Relaxed structures from a DFT study of the C vacancy at the threading edge (a-type) dislocation in SiC (P63mc)

They can include metastable forms and reference structures, such as a clean host or a free molecule. Learned potentials proposed many of the starting structures, and made any amorphous part.

The defect in the perfect supercell (C239Si240, charge +1, net moment 1 μB), relaxed in r2SCAN:
479
Lattice="15.3883 -15.992 0 15.3883 15.992 0 0 0 10.0766" pbc="T T T"
Si 16.92 -13.329 0.008
Si 15.39 -10.661 0.001
Si 18.466 -10.663 0.004
Si 10.774 -7.998 -0.001
Si 13.85 -7.996 0
Si 16.927 -7.996 0.001
Si 20.004 -7.997 0
Si 6.157 -5.33 0
Si 9.235 -5.331 0
Si 12.312 -5.331 0
Si 15.388 -5.331 0
Si 4.619 -2.665 0.001
Si 7.697 -2.666 0.002
Si 10.773 -2.666 0.001
Si 13.85 -2.665 -0.001
Si 3.073 -0.005 0.008
Si 6.156 0 0.005
Si 9.235 0 0.002
Si 12.312 0 0
Si 4.62 2.667 0.007
Si 7.698 2.666 0.003
Si 10.774 2.666 0
Si 6.158 5.331 0.002
Si 9.234 5.33 -0.001
C 13.887 -13.385 1.888
C 16.952 -13.325 1.894
C 12.323 -10.681 1.888
C 15.394 -10.67 1.892
C 18.471 -10.662 1.893
C 7.695 -7.995 1.887
C 10.776 -8.004 1.888
C 13.852 -8.001 1.889
C 16.928 -7.999 1.89
C 20.006 -7.997 1.889
C 6.154 -5.327 1.889
C 9.234 -5.333 1.889
C 12.311 -5.333 1.889
C 15.388 -5.333 1.889
C 18.465 -5.332 1.888
C 21.542 -5.331 1.885
C 24.619 -5.331 1.881
C 4.614 -2.656 1.892
C 7.694 -2.664 1.891
C 10.772 -2.666 1.889
C 13.849 -2.666 1.888
C 16.926 -2.666 1.887
C 20.003 -2.666 1.885
C 23.079 -2.666 1.881
C 26.156 -2.667 1.875
C 3.092 0.02 1.895
C 6.159 0.004 1.894
C 9.235 0.001 1.89
C 12.311 0 1.889
C 15.388 0 1.887
C 18.465 0.001 1.885
C 21.542 0.001 1.883
C 24.618 0 1.877
C 27.682 0.006 1.86
C 4.63 2.672 1.896
C 7.7 2.667 1.891
C 10.775 2.666 1.889
C 13.851 2.667 1.887
C 16.928 2.667 1.886
C 20.005 2.667 1.885
C 23.084 2.666 1.883
C 26.167 2.661 1.881
C 6.16 5.333 1.891
C 9.235 5.332 1.888
C 12.313 5.333 1.886
C 15.389 5.334 1.886
C 18.466 5.334 1.886
C 21.544 5.334 1.886
C 24.625 5.329 1.886
C 7.695 7.996 1.886
C 10.772 7.996 1.884
C 13.851 8 1.883
C 16.927 8.002 1.885
C 20.002 8.005 1.887
C 12.309 10.66 1.878
C 15.389 10.671 1.881
C 18.456 10.683 1.887
C 13.846 13.311 1.86
C 16.896 13.389 1.888
Si 29.191 -0.915 2.436
Si 13.867 -11.563 2.524
Si 16.936 -11.538 2.532
Si 9.234 -8.886 2.518
Si 12.316 -8.892 2.52
Si 15.39 -8.884 2.522
Si 18.468 -8.881 2.523
Si 21.546 -8.882 2.52
Si 7.695 -6.219 2.52
Si 10.774 -6.222 2.52
Si 13.85 -6.221 2.52
Si 16.927 -6.219 2.52
Si 20.004 -6.219 2.519
Si 23.08 -6.22 2.516
Si 6.157 -3.553 2.522
Si 9.235 -3.555 2.521
Si 12.312 -3.555 2.52
Si 15.388 -3.554 2.519
Si 18.464 -3.554 2.518
Si 21.54 -3.555 2.515
Si 24.613 -3.557 2.511
Si 4.632 -0.887 2.532
Si 7.7 -0.888 2.524
Si 10.775 -0.889 2.521
Si 13.85 -0.889 2.519
Si 16.926 -0.888 2.518
Si 20.002 -0.889 2.516
Si 23.076 -0.89 2.512
Si 26.143 -0.897 2.509
Si 3.105 1.792 2.533
Si 6.167 1.781 2.526
Si 9.239 1.778 2.522
Si 12.313 1.777 2.519
Si 15.389 1.777 2.518
Si 18.466 1.778 2.517
Si 21.542 1.778 2.515
Si 24.62 1.777 2.513
Si 27.7 1.773 2.514
Si 4.626 4.449 2.526
Si 7.699 4.444 2.522
Si 10.775 4.443 2.519
Si 13.851 4.443 2.517
Si 16.928 4.443 2.517
Si 20.005 4.444 2.517
Si 23.082 4.444 2.516
Si 26.161 4.439 2.516
Si 9.234 7.108 2.517
Si 12.312 7.108 2.516
Si 15.389 7.109 2.516
Si 18.466 7.11 2.517
Si 21.543 7.111 2.518
Si 10.768 9.77 2.513
Si 13.849 9.774 2.513
Si 16.925 9.777 2.516
Si 20.002 9.782 2.52
Si 12.294 12.43 2.509
Si 15.386 12.442 2.514
Si 18.464 12.461 2.524
Si 15.461 -14.195 2.582
Si 1.593 -0.836 2.582
C 29.263 -0.873 4.348
C 15.4 -14.208 4.443
C 13.854 -11.554 4.414
C 16.932 -11.551 4.424
C 9.233 -8.885 4.413
C 12.312 -8.888 4.414
C 15.39 -8.888 4.417
C 18.467 -8.885 4.417
C 21.545 -8.884 4.415
C 7.693 -6.218 4.414
C 10.772 -6.221 4.414
C 13.85 -6.222 4.415
C 16.927 -6.221 4.415
C 20.004 -6.22 4.413
C 23.082 -6.219 4.41
C 6.154 -3.551 4.417
C 9.233 -3.554 4.415
C 12.311 -3.555 4.415
C 15.388 -3.555 4.414
C 18.465 -3.555 4.412
C 21.542 -3.554 4.409
C 24.62 -3.553 4.405
C 1.551 -0.882 4.443
C 4.619 -0.883 4.425
C 7.696 -0.887 4.418
C 10.773 -0.889 4.415
C 13.85 -0.889 4.414
C 16.927 -0.889 4.412
C 20.004 -0.889 4.41
C 23.082 -0.889 4.406
C 26.162 -0.889 4.399
C 3.085 1.781 4.426
C 6.16 1.779 4.42
C 9.236 1.778 4.416
C 12.312 1.777 4.414
C 15.389 1.777 4.412
C 18.466 1.777 4.411
C 21.544 1.777 4.409
C 24.622 1.777 4.407
C 27.702 1.78 4.404
C 4.62 4.444 4.42
C 7.697 4.443 4.416
C 10.774 4.443 4.413
C 13.851 4.443 4.412
C 16.928 4.444 4.412
C 20.005 4.444 4.411
C 23.083 4.443 4.411
C 26.161 4.441 4.41
C 9.234 7.109 4.412
C 12.312 7.109 4.41
C 15.389 7.11 4.41
C 18.466 7.11 4.412
C 21.543 7.11 4.412
C 10.771 9.775 4.407
C 13.85 9.776 4.407
C 16.927 9.776 4.41
C 20.003 9.777 4.413
C 12.311 12.442 4.399
C 15.392 12.441 4.404
C 18.465 12.445 4.414
Si 13.842 -13.32 5.042
Si 12.309 -10.662 5.037
Si 15.391 -10.66 5.044
Si 18.473 -10.657 5.045
Si 7.694 -7.995 5.037
Si 10.772 -7.997 5.037
Si 13.85 -7.997 5.039
Si 16.928 -7.995 5.04
Si 20.007 -7.995 5.039
Si 6.156 -5.33 5.039
Si 9.234 -5.331 5.039
Si 12.311 -5.331 5.038
Si 15.388 -5.331 5.038
Si 18.465 -5.331 5.037
Si 21.542 -5.331 5.035
Si 24.619 -5.331 5.032
Si 4.62 -2.663 5.044
Si 7.697 -2.665 5.041
Si 10.773 -2.666 5.039
Si 13.85 -2.666 5.038
Si 16.926 -2.666 5.037
Si 20.003 -2.666 5.035
Si 23.079 -2.666 5.031
Si 26.156 -2.667 5.027
Si 0.006 0.003 5.038
Si 6.164 0.004 5.046
Si 9.237 0.001 5.04
Si 12.313 0 5.038
Si 15.389 0 5.037
Si 18.465 0 5.035
Si 21.541 0 5.032
Si 24.617 0 5.028
Si 27.699 0.005 5.007
Si 4.629 2.672 5.048
Si 7.701 2.668 5.042
Si 10.776 2.666 5.038
Si 13.851 2.666 5.037
Si 16.927 2.666 5.036
Si 20.004 2.666 5.034
Si 23.08 2.666 5.033
Si 26.156 2.668 5.032
Si 6.161 5.334 5.041
Si 9.236 5.332 5.038
Si 12.313 5.331 5.036
Si 15.389 5.331 5.035
Si 18.466 5.331 5.035
Si 21.542 5.332 5.035
Si 24.619 5.332 5.035
Si 7.696 7.997 5.036
Si 10.772 7.996 5.034
Si 13.85 7.995 5.033
Si 16.928 7.996 5.035
Si 20.004 7.997 5.036
Si 12.309 10.66 5.028
Si 15.389 10.658 5.032
Si 18.466 10.661 5.037
Si 13.853 13.326 5.007
Si 16.93 13.318 5.042
Si 16.946 -13.319 5.061
Si 3.094 0.012 5.061
C 13.849 -13.327 6.926
C 16.928 -13.334 6.949
C 12.312 -10.665 6.926
C 15.389 -10.665 6.931
C 18.467 -10.665 6.933
C 7.695 -7.995 6.926
C 10.773 -7.998 6.926
C 13.85 -7.998 6.928
C 16.927 -7.999 6.929
C 20.004 -7.998 6.928
C 6.155 -5.329 6.927
C 9.233 -5.331 6.927
C 12.311 -5.332 6.927
C 15.388 -5.332 6.927
C 18.465 -5.332 6.926
C 21.542 -5.332 6.923
C 24.619 -5.331 6.92
C 4.615 -2.663 6.931
C 7.694 -2.664 6.929
C 10.772 -2.666 6.928
C 13.849 -2.666 6.926
C 16.926 -2.666 6.925
C 20.003 -2.666 6.923
C 23.079 -2.667 6.919
C 26.156 -2.667 6.914
C 3.072 0.004 6.949
C 6.154 0.002 6.934
C 9.233 0.001 6.929
C 12.311 0 6.927
C 15.388 0 6.925
C 18.465 0 6.924
C 21.542 0 6.921
C 24.618 -0.002 6.915
C 27.699 -0.005 6.9
C 30.767 -0.005 6.923
C 4.619 2.666 6.935
C 7.696 2.666 6.93
C 10.773 2.666 6.927
C 13.851 2.666 6.925
C 16.928 2.666 6.924
C 20.005 2.666 6.923
C 23.082 2.666 6.921
C 26.161 2.665 6.92
C 6.157 5.331 6.929
C 9.234 5.331 6.926
C 12.312 5.332 6.924
C 15.389 5.332 6.924
C 18.467 5.333 6.924
C 21.544 5.332 6.924
C 24.622 5.33 6.924
C 7.694 7.996 6.925
C 10.771 7.996 6.922
C 13.85 7.998 6.922
C 16.928 7.999 6.924
C 20.005 7.999 6.925
C 12.308 10.661 6.915
C 15.389 10.664 6.92
C 18.465 10.665 6.926
C 13.845 13.33 6.9
C 16.927 13.327 6.926
Si 26.155 -4.445 7.547
Si 24.615 -1.779 7.547
Si 27.691 -1.781 7.536
Si 26.152 0.888 7.539
Si 29.225 0.888 7.534
Si 13.845 11.545 7.539
Si 15.382 14.204 7.533
Si 12.308 -12.438 7.557
Si 15.387 -12.436 7.562
Si 18.471 -12.438 7.569
Si 10.772 -9.773 7.557
Si 13.849 -9.772 7.559
Si 16.929 -9.772 7.561
Si 20.007 -9.773 7.561
Si 9.234 -7.108 7.558
Si 12.311 -7.108 7.558
Si 15.389 -7.107 7.559
Si 18.466 -7.107 7.558
Si 21.543 -7.108 7.556
Si 4.618 -4.442 7.559
Si 7.696 -4.442 7.559
Si 10.773 -4.442 7.559
Si 13.849 -4.442 7.558
Si 16.926 -4.442 7.557
Si 20.003 -4.442 7.555
Si 23.079 -4.444 7.552
Si 3.079 -1.779 7.562
Si 6.158 -1.776 7.562
Si 9.235 -1.776 7.56
Si 12.311 -1.777 7.558
Si 15.388 -1.777 7.557
Si 18.464 -1.777 7.555
Si 21.54 -1.777 7.552
Si 1.524 0.88 7.572
Si 4.62 0.892 7.569
Si 7.697 0.89 7.562
Si 10.774 0.889 7.559
Si 13.85 0.889 7.557
Si 16.926 0.889 7.556
Si 20.002 0.889 7.554
Si 23.078 0.889 7.55
Si 6.161 3.556 7.563
Si 9.237 3.555 7.559
Si 12.313 3.554 7.557
Si 15.389 3.554 7.556
Si 18.466 3.555 7.555
Si 21.542 3.555 7.554
Si 24.618 3.554 7.553
Si 7.697 6.22 7.558
Si 10.773 6.219 7.555
Si 13.851 6.219 7.554
Si 16.928 6.22 7.555
Si 20.005 6.22 7.556
Si 23.082 6.22 7.556
Si 9.232 8.883 7.553
Si 12.309 8.882 7.551
Si 15.388 8.883 7.553
Si 18.466 8.885 7.556
Si 21.544 8.885 7.557
Si 16.926 11.548 7.557
C 20.003 -4.443 9.45
C 23.08 -4.444 9.447
C 26.156 -4.445 9.442
C 18.464 -1.777 9.45
C 21.541 -1.777 9.447
C 24.616 -1.778 9.442
C 27.692 -1.78 9.434
C 20.003 0.89 9.448
C 23.078 0.889 9.445
C 26.148 0.887 9.434
C 29.205 0.89 9.432
C 18.466 3.556 9.45
C 21.544 3.555 9.449
C 24.622 3.553 9.448
C 10.772 6.219 9.45
C 13.85 6.221 9.449
C 16.928 6.222 9.45
C 9.232 8.883 9.448
C 12.309 8.882 9.445
C 15.388 8.887 9.448
C 13.843 11.541 9.434
C 15.373 14.186 9.432
C 12.315 -12.445 9.455
C 15.387 -12.444 9.457
C 18.462 -12.448 9.463
C 10.775 -9.777 9.452
C 13.851 -9.777 9.454
C 16.927 -9.777 9.456
C 20.004 -9.777 9.456
C 9.235 -7.109 9.453
C 12.312 -7.11 9.453
C 15.389 -7.11 9.453
C 18.465 -7.11 9.453
C 21.542 -7.11 9.451
C 4.616 -4.439 9.454
C 7.695 -4.442 9.454
C 10.772 -4.443 9.453
C 13.85 -4.443 9.453
C 16.926 -4.443 9.452
C 3.073 -1.775 9.457
C 6.154 -1.775 9.456
C 9.232 -1.777 9.454
C 12.31 -1.777 9.453
C 15.388 -1.777 9.451
C 1.496 0.863 9.506
C 4.607 0.889 9.463
C 7.692 0.889 9.456
C 10.771 0.889 9.453
C 13.849 0.889 9.451
C 16.926 0.89 9.45
C 6.156 3.553 9.457
C 9.234 3.554 9.453
C 12.312 3.555 9.451
C 15.389 3.556 9.45
C 7.695 6.218 9.452
C 20.005 6.223 9.45
C 23.084 6.22 9.451
C 18.465 8.89 9.451
C 21.544 8.887 9.452
C 16.924 11.557 9.455
Si 30.689 -0.051 10.022
Si 27.67 -0.004 10.049
Si 13.831 13.305 10.049
Si 13.853 -13.332 10.071
Si 12.313 -10.664 10.075
Si 7.695 -7.995 10.075
Si 18.464 -5.331 10.075
Si 21.54 -5.332 10.073
Si 24.616 -5.333 10.069
Si 16.926 -2.665 10.075
Si 20.001 -2.666 10.073
Si 23.076 -2.667 10.069
Si 26.149 -2.671 10.061
Si 15.388 0 10.075
Si 18.464 0.001 10.073
Si 21.538 0 10.07
Si 24.61 -0.002 10.064
Si 13.851 2.666 10.075
Si 16.927 2.666 10.074
Si 20.004 2.666 10.073
Si 23.08 2.666 10.071
Si 26.157 2.664 10.068
Si 12.312 5.331 10.074
Si 15.389 5.332 10.073
Si 18.466 5.332 10.074
Si 21.543 5.332 10.074
Si 24.622 5.331 10.074
Si 7.693 7.995 10.074
Si 10.77 7.994 10.071
Si 13.849 7.996 10.071
Si 16.927 7.997 10.073
Si 20.005 7.999 10.075
Si 12.303 10.654 10.064
Si 15.386 10.661 10.068
Si 18.465 10.665 10.075
Si 16.925 13.332 10.071

The defect in the perfect supercell (C239Si240, charge +1, net moment 1 μB), relaxed in r2SCAN:
479
Lattice="15.3883 -15.992 0 15.3883 15.992 0 0 0 10.0766" pbc="T T T"
Si 13.85 -13.329 -0.001
Si 12.311 -10.664 -0.001
Si 15.405 -10.675 0.009
Si 18.47 -10.653 0.01
Si 7.693 -7.992 -0.001
Si 10.772 -7.997 0
Si 13.855 -8.004 0.002
Si 16.928 -7.996 0.003
Si 20.006 -7.994 0.002
Si 6.152 -5.322 0.002
Si 9.233 -5.331 0.001
Si 12.313 -5.334 0.001
Si 15.389 -5.332 0.001
Si 18.465 -5.331 0
Si 7.696 -2.665 0.004
Si 10.774 -2.667 0.002
Si 13.85 -2.667 0
Si 16.927 -2.666 -0.001
Si 4.614 -2.643 0.009
Si 6.167 -0.001 0.011
Si 9.238 -0.001 0.004
Si 12.313 -0.001 0.001
Si 15.389 -0.001 -0.001
Si 4.641 2.679 0.013
Si 7.704 2.669 0.005
Si 10.777 2.666 0.001
Si 13.852 2.665 -0.001
Si 6.164 5.336 0.005
Si 9.238 5.333 0.001
Si 7.696 7.998 -0.001
Si 18.464 10.665 -0.001
Si 16.926 13.33 -0.001
Si 16.992 -13.311 0.069
Si 3.125 0.048 0.07
C 0.03 0.018 1.837
C 13.852 -13.329 1.883
C 16.939 -13.323 1.925
C 12.312 -10.664 1.887
C 15.393 -10.668 1.893
C 18.469 -10.663 1.896
C 7.693 -7.994 1.888
C 10.772 -7.997 1.888
C 13.851 -8.001 1.89
C 16.928 -8 1.892
C 20.006 -7.997 1.891
C 6.153 -5.326 1.889
C 9.232 -5.33 1.89
C 12.311 -5.333 1.89
C 15.388 -5.334 1.89
C 18.466 -5.333 1.889
C 21.544 -5.331 1.887
C 24.622 -5.33 1.883
C 4.614 -2.657 1.894
C 7.693 -2.663 1.892
C 10.772 -2.666 1.89
C 13.849 -2.667 1.889
C 16.927 -2.667 1.888
C 20.004 -2.666 1.886
C 23.082 -2.665 1.883
C 26.16 -2.665 1.877
C 3.087 0.009 1.925
C 6.157 0.003 1.897
C 9.235 0.001 1.892
C 12.311 -0.001 1.889
C 15.389 -0.001 1.888
C 18.466 -0.001 1.886
C 21.543 0 1.884
C 24.621 0.001 1.879
C 27.7 0.003 1.869
C 4.623 2.668 1.899
C 7.698 2.667 1.893
C 10.774 2.666 1.89
C 13.851 2.665 1.888
C 16.928 2.665 1.887
C 20.005 2.666 1.886
C 23.082 2.666 1.884
C 26.16 2.665 1.881
C 6.159 5.332 1.892
C 9.236 5.332 1.889
C 12.313 5.331 1.887
C 15.389 5.331 1.886
C 18.466 5.332 1.886
C 21.543 5.332 1.886
C 24.621 5.331 1.886
C 7.696 7.997 1.888
C 10.773 7.997 1.885
C 13.851 7.997 1.884
C 16.927 7.998 1.885
C 20.004 7.999 1.887
C 12.312 10.663 1.88
C 15.389 10.664 1.881
C 18.465 10.665 1.887
C 13.853 13.328 1.869
C 16.927 13.331 1.883
Si 15.387 -14.206 2.515
Si 13.847 -11.548 2.52
Si 16.931 -11.535 2.538
Si 9.231 -8.883 2.518
Si 12.309 -8.885 2.52
Si 15.389 -8.884 2.523
Si 18.469 -8.88 2.525
Si 21.547 -8.881 2.522
Si 7.693 -6.218 2.52
Si 10.771 -6.22 2.52
Si 13.85 -6.221 2.521
Si 16.927 -6.219 2.521
Si 20.005 -6.218 2.52
Si 23.083 -6.218 2.517
Si 6.157 -3.553 2.523
Si 9.234 -3.554 2.522
Si 12.312 -3.555 2.521
Si 15.388 -3.555 2.52
Si 18.465 -3.554 2.519
Si 21.542 -3.554 2.516
Si 24.619 -3.554 2.513
Si 1.545 -0.893 2.515
Si 4.632 -0.892 2.538
Si 7.701 -0.888 2.526
Si 10.775 -0.889 2.522
Si 13.851 -0.89 2.52
Si 16.927 -0.889 2.519
Si 20.003 -0.889 2.517
Si 23.08 -0.889 2.513
Si 26.155 -0.89 2.507
Si 29.233 -0.89 2.483
Si 3.094 1.786 2.548
Si 6.166 1.781 2.529
Si 9.239 1.778 2.523
Si 12.314 1.776 2.52
Si 15.39 1.776 2.519
Si 18.466 1.776 2.517
Si 21.542 1.777 2.516
Si 24.618 1.777 2.513
Si 27.695 1.779 2.511
Si 4.625 4.448 2.528
Si 7.7 4.445 2.523
Si 10.775 4.443 2.52
Si 13.851 4.442 2.518
Si 16.928 4.442 2.518
Si 20.004 4.442 2.517
Si 23.081 4.443 2.516
Si 26.157 4.443 2.516
Si 9.235 7.109 2.519
Si 12.312 7.107 2.517
Si 15.389 7.107 2.517
Si 18.466 7.107 2.517
Si 21.543 7.108 2.518
Si 10.771 9.773 2.514
Si 13.849 9.772 2.513
Si 16.927 9.772 2.516
Si 20.004 9.773 2.519
Si 12.307 12.437 2.508
Si 15.388 12.435 2.511
Si 18.467 12.437 2.52
C 15.387 -14.219 4.405
C 13.849 -11.551 4.413
C 16.928 -11.552 4.43
C 9.231 -8.884 4.413
C 12.31 -8.886 4.414
C 15.388 -8.89 4.418
C 18.466 -8.887 4.419
C 21.545 -8.885 4.416
C 7.691 -6.217 4.415
C 10.77 -6.219 4.415
C 13.849 -6.223 4.416
C 16.927 -6.223 4.416
C 20.004 -6.221 4.415
C 23.082 -6.22 4.412
C 6.152 -3.55 4.418
C 9.231 -3.553 4.417
C 12.31 -3.556 4.416
C 15.388 -3.557 4.415
C 18.465 -3.556 4.413
C 21.542 -3.555 4.411
C 24.619 -3.554 4.407
C 1.535 -0.887 4.405
C 4.615 -0.886 4.431
C 7.693 -0.887 4.42
C 10.771 -0.889 4.417
C 13.849 -0.89 4.415
C 16.927 -0.89 4.413
C 20.004 -0.89 4.411
C 23.081 -0.889 4.408
C 26.157 -0.889 4.401
C 29.232 -0.891 4.375
C 3.082 1.78 4.433
C 6.158 1.778 4.422
C 9.235 1.777 4.417
C 12.312 1.776 4.415
C 15.389 1.776 4.413
C 18.466 1.776 4.412
C 21.543 1.777 4.41
C 24.62 1.777 4.407
C 27.697 1.777 4.404
C 4.619 4.443 4.421
C 7.696 4.443 4.417
C 10.773 4.442 4.415
C 13.851 4.442 4.413
C 16.928 4.442 4.412
C 20.005 4.443 4.412
C 23.081 4.443 4.411
C 26.159 4.442 4.41
C 9.234 7.108 4.413
C 12.311 7.108 4.411
C 15.389 7.108 4.411
C 18.466 7.108 4.412
C 21.543 7.109 4.413
C 10.771 9.773 4.408
C 13.849 9.773 4.408
C 16.927 9.774 4.41
C 20.003 9.775 4.413
C 12.308 12.437 4.401
C 15.387 12.438 4.404
C 18.465 12.441 4.413
Si 13.844 -13.325 5.029
Si 16.926 -13.333 5.039
Si 12.307 -10.661 5.036
Si 15.385 -10.663 5.045
Si 18.47 -10.66 5.046
Si 7.692 -7.995 5.037
Si 10.77 -7.996 5.038
Si 13.848 -7.998 5.04
Si 16.927 -7.997 5.041
Si 20.006 -7.996 5.04
Si 6.153 -5.33 5.04
Si 9.232 -5.33 5.039
Si 12.31 -5.332 5.039
Si 15.388 -5.332 5.039
Si 18.465 -5.332 5.039
Si 21.543 -5.331 5.036
Si 24.62 -5.331 5.033
Si 4.614 -2.667 5.045
Si 7.694 -2.665 5.042
Si 10.772 -2.666 5.04
Si 13.849 -2.667 5.039
Si 16.926 -2.667 5.038
Si 20.003 -2.666 5.036
Si 23.08 -2.666 5.032
Si 26.156 -2.667 5.027
Si 3.071 0.003 5.039
Si 6.159 0.003 5.047
Si 9.236 0.001 5.042
Si 12.312 -0.001 5.039
Si 15.389 -0.001 5.038
Si 18.465 -0.001 5.036
Si 21.541 0 5.034
Si 24.616 0 5.029
Si 27.691 -0.001 5.016
Si 30.761 -0.008 4.999
Si 4.626 2.67 5.047
Si 7.7 2.668 5.042
Si 10.776 2.666 5.039
Si 13.851 2.665 5.038
Si 16.927 2.665 5.036
Si 20.003 2.665 5.035
Si 23.079 2.666 5.033
Si 26.155 2.667 5.031
Si 6.161 5.333 5.042
Si 9.237 5.332 5.039
Si 12.313 5.33 5.037
Si 15.389 5.33 5.036
Si 18.466 5.33 5.036
Si 21.542 5.331 5.036
Si 24.618 5.332 5.035
Si 7.696 7.997 5.037
Si 10.773 7.995 5.035
Si 13.85 7.995 5.034
Si 16.927 7.995 5.035
Si 20.004 7.996 5.037
Si 12.309 10.659 5.029
Si 15.387 10.658 5.031
Si 18.465 10.659 5.036
Si 13.844 13.322 5.016
Si 16.925 13.323 5.029
C 13.848 -13.329 6.919
C 16.921 -13.342 6.946
C 12.311 -10.663 6.925
C 15.389 -10.673 6.936
C 18.465 -10.67 6.934
C 7.692 -7.994 6.926
C 10.771 -7.997 6.927
C 13.85 -8.002 6.93
C 16.927 -8.002 6.93
C 20.004 -8 6.929
C 6.151 -5.326 6.929
C 9.231 -5.33 6.928
C 12.31 -5.334 6.928
C 15.388 -5.335 6.928
C 18.465 -5.334 6.927
C 21.542 -5.333 6.925
C 24.619 -5.332 6.921
C 4.607 -2.659 6.936
C 7.69 -2.662 6.931
C 10.77 -2.666 6.929
C 13.849 -2.667 6.928
C 16.926 -2.668 6.926
C 20.003 -2.667 6.924
C 23.08 -2.667 6.921
C 26.155 -2.667 6.916
C 3.061 0.003 6.947
C 6.148 0.004 6.935
C 9.231 0 6.93
C 12.31 -0.001 6.928
C 15.388 -0.001 6.926
C 18.465 -0.001 6.925
C 21.542 -0.001 6.922
C 24.616 -0.001 6.918
C 27.687 -0.005 6.907
C 30.729 -0.026 6.875
C 4.618 2.666 6.935
C 7.695 2.666 6.931
C 10.773 2.665 6.928
C 13.85 2.665 6.926
C 16.927 2.665 6.925
C 20.005 2.665 6.924
C 23.082 2.666 6.922
C 26.159 2.665 6.92
C 6.157 5.33 6.931
C 9.234 5.331 6.928
C 12.312 5.331 6.925
C 15.389 5.331 6.925
C 18.466 5.332 6.925
C 21.543 5.332 6.924
C 24.62 5.332 6.924
C 7.694 7.995 6.926
C 10.772 7.996 6.924
C 13.85 7.997 6.923
C 16.927 7.997 6.924
C 20.004 7.998 6.925
C 12.308 10.659 6.918
C 15.388 10.662 6.92
C 18.465 10.664 6.925
C 13.839 13.321 6.907
C 16.924 13.328 6.919
Si 26.157 -4.445 7.549
Si 24.616 -1.778 7.549
Si 27.69 -1.781 7.54
Si 1.468 0.848 7.489
Si 26.15 0.888 7.543
Si 29.215 0.885 7.525
Si 13.845 11.543 7.544
Si 15.374 14.198 7.525
Si 12.306 -12.438 7.552
Si 15.386 -12.449 7.562
Si 18.469 -12.445 7.56
Si 10.77 -9.773 7.556
Si 13.849 -9.778 7.56
Si 16.928 -9.777 7.561
Si 20.007 -9.774 7.561
Si 9.232 -7.107 7.558
Si 12.31 -7.11 7.559
Si 15.388 -7.11 7.56
Si 18.466 -7.109 7.559
Si 21.544 -7.108 7.558
Si 4.613 -4.439 7.559
Si 7.693 -4.441 7.56
Si 10.772 -4.443 7.559
Si 13.849 -4.444 7.559
Si 16.926 -4.444 7.558
Si 20.003 -4.443 7.557
Si 23.08 -4.443 7.554
Si 3.067 -1.772 7.562
Si 6.154 -1.775 7.562
Si 9.233 -1.777 7.561
Si 12.311 -1.778 7.559
Si 15.388 -1.778 7.558
Si 18.465 -1.778 7.556
Si 21.541 -1.777 7.554
Si 4.613 0.895 7.561
Si 7.696 0.891 7.562
Si 10.774 0.889 7.56
Si 13.85 0.888 7.558
Si 16.927 0.888 7.556
Si 20.003 0.888 7.555
Si 23.078 0.889 7.552
Si 6.162 3.557 7.563
Si 9.238 3.555 7.56
Si 12.313 3.554 7.558
Si 15.389 3.554 7.556
Si 18.466 3.554 7.556
Si 21.542 3.555 7.554
Si 24.618 3.555 7.553
Si 7.698 6.221 7.559
Si 10.774 6.219 7.557
Si 13.851 6.219 7.555
Si 16.928 6.219 7.555
Si 20.004 6.22 7.556
Si 23.08 6.221 7.556
Si 9.233 8.884 7.555
Si 12.31 8.882 7.552
Si 15.388 8.883 7.553
Si 18.465 8.884 7.556
Si 21.541 8.887 7.558
Si 16.925 11.548 7.551
C 12.319 -12.442 9.447
C 23.082 -4.443 9.448
C 26.16 -4.442 9.444
C 21.542 -1.777 9.448
C 24.62 -1.777 9.444
C 27.697 -1.777 9.437
C 20.005 0.889 9.449
C 23.083 0.889 9.446
C 26.162 0.889 9.439
C 29.241 0.894 9.422
C 21.544 3.555 9.449
C 24.623 3.554 9.448
C 13.851 6.221 9.45
C 16.928 6.222 9.45
C 9.234 8.885 9.449
C 12.312 8.886 9.447
C 15.39 8.889 9.447
C 13.851 11.553 9.439
C 16.928 11.561 9.447
C 15.395 14.217 9.422
C 15.423 -12.493 9.46
C 18.486 -12.446 9.455
C 10.775 -9.775 9.451
C 13.861 -9.793 9.455
C 16.932 -9.782 9.457
C 20.008 -9.777 9.457
C 9.233 -7.107 9.453
C 12.315 -7.115 9.454
C 15.39 -7.113 9.454
C 18.466 -7.111 9.454
C 21.544 -7.109 9.452
C 4.606 -4.421 9.455
C 7.692 -4.439 9.454
C 10.772 -4.445 9.454
C 13.85 -4.445 9.454
C 16.927 -4.445 9.453
C 20.004 -4.444 9.451
C 6.152 -1.769 9.457
C 9.232 -1.777 9.456
C 12.31 -1.778 9.454
C 15.388 -1.778 9.453
C 18.465 -1.778 9.451
C 3.048 -1.719 9.46
C 4.621 0.909 9.455
C 7.694 0.892 9.457
C 10.772 0.889 9.454
C 13.85 0.888 9.453
C 16.927 0.888 9.451
C 6.166 3.559 9.458
C 9.238 3.555 9.454
C 12.313 3.555 9.452
C 15.389 3.555 9.451
C 18.466 3.555 9.45
C 7.698 6.221 9.454
C 10.774 6.22 9.451
C 20.005 6.222 9.45
C 23.082 6.222 9.451
C 18.466 8.891 9.45
C 21.54 8.893 9.453
Si 30.737 -0.022 10.027
Si 21.543 -5.331 10.074
Si 24.62 -5.331 10.071
Si 20.003 -2.666 10.074
Si 23.079 -2.666 10.071
Si 26.154 -2.668 10.066
Si 18.465 0 10.074
Si 21.542 0 10.072
Si 24.618 -0.001 10.068
Si 27.687 -0.008 10.063
Si 16.928 2.665 10.075
Si 20.004 2.666 10.073
Si 23.081 2.666 10.072
Si 26.16 2.666 10.07
Si 12.313 5.331 10.075
Si 15.39 5.331 10.074
Si 18.466 5.332 10.074
Si 21.543 5.332 10.074
Si 24.62 5.332 10.074
Si 10.773 7.997 10.073
Si 13.851 7.997 10.072
Si 16.928 7.997 10.073
Si 20.004 7.999 10.075
Si 12.308 10.661 10.068
Si 15.389 10.663 10.07
Si 13.837 13.322 10.063
